Relaxed structures: Fm-3m Pd(100) on I4/mmm Cs2HgO2(001)

5 cells of Pd(100) on 2 of Cs2HgO2(001), with [031] along [1-10]; the film is strained by +0.0% and +0.0% in the plane and +0.1% along its normal. The learned potential PET-MAD placed the film on the substrate, for up to three pairs of terminations. DFT then relaxed up to 6 Å on each side of the interface, with the rest of the substrate held and the rest of the film rigid, and the same atoms of each slab alone.

The interface (Cs12Hg6O12Pd30), relaxed in r2SCAN+rVV10:
60
Lattice="4.3577 4.3577 0 -4.3577 4.3577 0 0 0 46.08" pbc="T T F"
Cs -2.174 2.185 6.805
Cs 2.184 2.185 6.805
O 0.009 0.009 7.364
O 0.009 4.367 7.364
Hg 0.004 0.004 9.329
Hg 0.004 4.362 9.329
O 0 0 11.297
O 0 4.358 11.297
Cs -2.179 2.179 11.71
Cs 2.179 2.179 11.71
Cs 0 0 14.206
Cs 0 4.358 14.206
O -2.179 2.179 14.619
O 2.179 2.179 14.619
Hg -2.179 2.179 16.603
Hg 2.179 2.179 16.603
O -2.179 2.179 18.586
O 2.179 2.179 18.586
Cs 0 0 19
Cs 0 4.358 19
Cs -2.179 2.179 21.496
Cs 2.179 2.179 21.496
O -4.357 4.356 21.88
O -0.002 4.36 21.872
Hg -0.005 4.363 23.842
Hg 4.351 4.359 23.85
O -0.01 4.364 25.787
O 4.343 4.366 25.797
Cs 2.157 2.19 26.447
Cs 2.165 6.531 26.437
Pd 0.618 2.033 29.633
Pd -1.992 2.913 29.649
Pd 1.491 4.644 29.621
Pd -1.113 5.519 29.629
Pd -0.251 8.14 29.596
Pd 2.37 2.908 31.546
Pd 0.619 6.396 31.55
Pd -1.123 1.157 31.551
Pd -0.246 3.778 31.558
Pd -2.868 4.652 31.553
Pd 0.622 2.035 33.484
Pd -1.994 2.906 33.484
Pd 1.495 4.65 33.485
Pd -1.121 5.523 33.485
Pd -0.25 8.136 33.487
Pd -1.121 1.164 35.42
Pd 2.365 2.907 35.42
Pd -0.25 3.778 35.42
Pd -2.864 4.65 35.42
Pd 0.622 6.393 35.42
Pd 0.622 2.034 37.351
Pd -1.993 2.906 37.351
Pd 1.494 4.649 37.351
Pd -1.121 5.521 37.351
Pd -0.249 8.135 37.351
Pd -1.12 1.162 39.27
Pd 2.366 2.905 39.27
Pd -0.248 3.777 39.27
Pd -2.863 4.649 39.27
Pd 0.623 6.392 39.27

The strained slab of Fm-3m Pd(100) alone (Pd30), relaxed in r2SCAN+rVV10:
30
Lattice="4.3577 4.3577 0 -4.3577 4.3577 0 0 0 23.04" pbc="T T F"
Pd 0.624 2.036 6.706
Pd -1.993 2.906 6.705
Pd 1.493 4.651 6.705
Pd -1.121 5.521 6.706
Pd -0.249 8.137 6.705
Pd -1.123 1.164 8.624
Pd 2.363 2.908 8.625
Pd -0.252 3.778 8.625
Pd -2.866 4.65 8.625
Pd 0.619 6.392 8.625
Pd 0.618 2.034 10.555
Pd -1.996 2.906 10.556
Pd 1.49 4.649 10.556
Pd -1.125 5.521 10.557
Pd -0.253 8.135 10.556
Pd -1.126 1.162 12.485
Pd 2.36 2.905 12.485
Pd -0.254 3.777 12.485
Pd -2.869 4.648 12.485
Pd 0.617 6.391 12.485
Pd 0.617 2.033 14.416
Pd -1.997 2.905 14.416
Pd 1.489 4.648 14.416
Pd -1.126 5.519 14.416
Pd -0.254 8.134 14.416
Pd -1.124 1.161 16.335
Pd 2.362 2.904 16.335
Pd -0.253 3.776 16.335
Pd -2.868 4.647 16.335
Pd 0.619 6.39 16.335
